Relaxed structures: In0.5625Al0.4375As0.75Sb0.25/In0.875Al0.125As on InP(001)

Each layer is strained to the substrate's lattice, and an alloy is one quasirandom cell.

A superlattice of the two layers (Al14As41In34Sb7), relaxed in r2SCAN:
96
Lattice="8.3226 0 0 0 8.3226 0 0 0 36.9948" pbc="T T T"
In 0.054 8.317 0.614
Al 4.08 0.005 0.689
Al 8.317 4.145 0.714
Al 4.17 4.143 0.782
As 6.276 4.081 2.143
As 2.056 4.173 2.068
As 2.148 8.3 2.16
Sb 6.17 0.064 2.265
In 2.046 2.105 3.665
Al 6.323 2.215 3.738
In 2.049 6.206 3.73
In 6.294 6.11 3.824
As 8.26 2.105 5.197
Sb 4.246 2.202 5.334
As 0.035 6.238 5.402
Sb 4.139 6.138 5.543
In 8.306 0.086 6.878
In 0.005 4.092 6.897
In 4.172 0.083 7.095
Al 4.156 4.085 7.129
As 2.124 4.012 8.466
As 6.196 4.028 8.476
As 2.014 0.129 8.567
As 6.307 0.126 8.587
In 2.032 6.193 9.921
In 6.302 6.207 9.936
Al 2.074 2.116 10.015
Al 6.241 2.112 10.026
As 4.148 2.11 11.437
As 0.004 2.207 11.36
As 0.006 6.106 11.544
Sb 4.166 6.239 11.662
In 0.042 0.043 12.86
Al 8.317 4.098 12.937
Al 4.08 0.18 12.979
Al 4.179 4.003 13.049
As 2.048 4.103 14.307
As 2.131 0.05 14.422
As 6.293 4.015 14.396
Sb 6.177 0.118 14.545
In 2.06 6.202 15.893
In 2.011 2.117 16.006
In 6.278 6.098 16.009
Al 6.345 2.224 16.077
As 8.254 2.116 17.568
Sb 4.239 2.229 17.647
As 0.041 6.228 17.558
Sb 4.127 6.119 17.728
In 8.306 0.005 19.125
In 0.017 4.176 19.177
In 4.171 0.038 19.308
Al 4.143 4.141 19.421
As 6.204 4.167 20.737
As 2.025 0.034 20.784
As 6.294 0.005 20.799
As 2.116 4.136 20.777
In 6.261 2.1 22.35
In 2.067 6.249 22.327
In 6.253 6.232 22.342
In 2.059 2.084 22.409
As 4.187 2.079 23.936
As 0 6.24 23.921
As 4.158 6.249 23.89
As 8.294 2.085 23.982
In 4.185 4.184 25.484
In 8.296 4.187 25.521
In 4.186 8.304 25.494
In 8.293 8.298 25.532
As 2.097 0 27.049
As 2.09 4.163 27.027
As 6.229 4.266 27.123
As 6.219 8.218 27.144
In 2.104 2.093 28.602
In 6.222 2.09 28.593
In 2.101 6.231 28.605
Al 6.22 6.231 28.598
As 8.218 6.248 30.026
As 8.322 2.069 30.131
As 4.266 6.155 30.105
As 4.166 2.163 30.204
Al 4.185 4.183 31.587
In 8.292 4.189 31.637
In 4.176 8.295 31.647
In 8.306 8.289 31.666
As 2.203 4.196 33.024
As 6.11 4.166 33.097
As 2.088 8.289 33.215
As 6.233 8.315 33.245
In 2.126 2.148 34.657
In 6.191 2.125 34.735
In 2.137 6.168 34.739
In 6.184 6.194 34.747
As 0.023 2.214 36.206
As -0.001 6.09 36.233
As 4.129 2.101 36.365
As 4.16 6.211 36.413
